Relaxed structures: Pt5Zn3

One point defect at a time was put into Pt5Zn3: Zn vacancy (next to 10 Pt and 2 Zn); Zn-on-Pt antisite (site 1 of 3). The perfect cell has 32 atoms. Its lattice was held, and the atoms relaxed.

A neutral Zn vacancy (next to 10 Pt and 2 Zn) in Pt5Zn3 (Cmmm), 32-atom cell, relaxed in r2SCAN:
{"group": "Fmm2", "cell": {"a": 7.94, "b": 14.753, "c": 15.859}, "sites": [["Pt", "8b", 0.25, 0.25, 0.4992], ["Pt", "8c", 0, 0.1107, 0.5004], ["Pt", "8c", 0, 0.1174, 0.9995], ["Pt", "8c", 0, 0.1345, 0.7505], ["Pt", "8c", 0, 0.1352, 0.2484], ["Pt", "8d", 0.245, 0, 0.247], ["Pt", "16e", 0.248, 0.1258, 0.1252], ["Pt", "16e", 0.249, 0.1233, 0.3748], ["Zn", "4a", 0, 0, 0.3655], ["Zn", "4a", 0, 0, 0.6342], ["Zn", "4a", 0, 0, 0.8667], ["Zn", "8b", 0.25, 0.25, 0.2507], ["Zn", "8c", 0, 0.2489, 0.6166], ["Zn", "8c", 0, 0.2489, 0.3829], ["Zn", "8d", 0.2407, 0, 0.0052]]}

A neutral Zn vacancy (next to 10 Pt and 2 Zn) in Pt5Zn3 (Cmmm), 32-atom cell, relaxed in PBEsol:
{"group": "Fmm2", "cell": {"a": 7.892, "b": 14.676, "c": 15.796}, "sites": [["Pt", "8b", 0.25, 0.25, 0.4993], ["Pt", "8c", 0, 0.1122, 0.5003], ["Pt", "8c", 0, 0.118, 0.9997], ["Pt", "8c", 0, 0.1334, 0.7504], ["Pt", "8c", 0, 0.1339, 0.2482], ["Pt", "8d", 0.245, 0, 0.247], ["Pt", "16e", 0.2477, 0.1256, 0.1251], ["Pt", "16e", 0.2491, 0.1234, 0.3748], ["Zn", "4a", 0, 0, 0.3665], ["Zn", "4a", 0, 0, 0.6333], ["Zn", "4a", 0, 0, 0.8676], ["Zn", "8b", 0.25, 0.25, 0.2506], ["Zn", "8c", 0, 0.2489, 0.6174], ["Zn", "8c", 0, 0.2491, 0.382], ["Zn", "8d", 0.2413, 0, 0.0049]]}

A neutral Zn-on-Pt antisite (site 1 of 3) in Pt5Zn3 (Cmmm), 32-atom cell, relaxed in r2SCAN:
{"group": "Fmmm", "cell": {"a": 7.94, "b": 14.753, "c": 15.859}, "sites": [["Pt", "4b", 0, 0, 0.5], ["Pt", "8c", 0, 0.25, 0.25], ["Pt", "16k", 0.25, 0.1145, 0.25], ["Pt", "16m", 0, 0.1191, 0.1231], ["Pt", "16m", 0, 0.1262, 0.3754], ["Pt", "16o", 0.2497, 0.1344, 0.5], ["Zn", "4a", 0, 0, 0], ["Zn", "8h", 0, 0.2482, 0], ["Zn", "8i", 0, 0, 0.2503], ["Zn", "16j", 0.25, 0.25, 0.1337], ["Zn", "16n", 0.2444, 0, 0.3814]]}

A neutral Zn-on-Pt antisite (site 1 of 3) in Pt5Zn3 (Cmmm), 32-atom cell, relaxed in PBEsol:
{"group": "Fmmm", "cell": {"a": 7.892, "b": 14.676, "c": 15.796}, "sites": [["Pt", "4b", 0, 0, 0.5], ["Pt", "8c", 0, 0.25, 0.25], ["Pt", "16k", 0.25, 0.1154, 0.25], ["Pt", "16m", 0, 0.1197, 0.1233], ["Pt", "16m", 0, 0.126, 0.3753], ["Pt", "16o", 0.2495, 0.1337, 0.5], ["Zn", "4a", 0, 0, 0], ["Zn", "8h", 0, 0.2484, 0], ["Zn", "8i", 0, 0, 0.2503], ["Zn", "16j", 0.25, 0.25, 0.1328], ["Zn", "16n", 0.245, 0, 0.381]]}
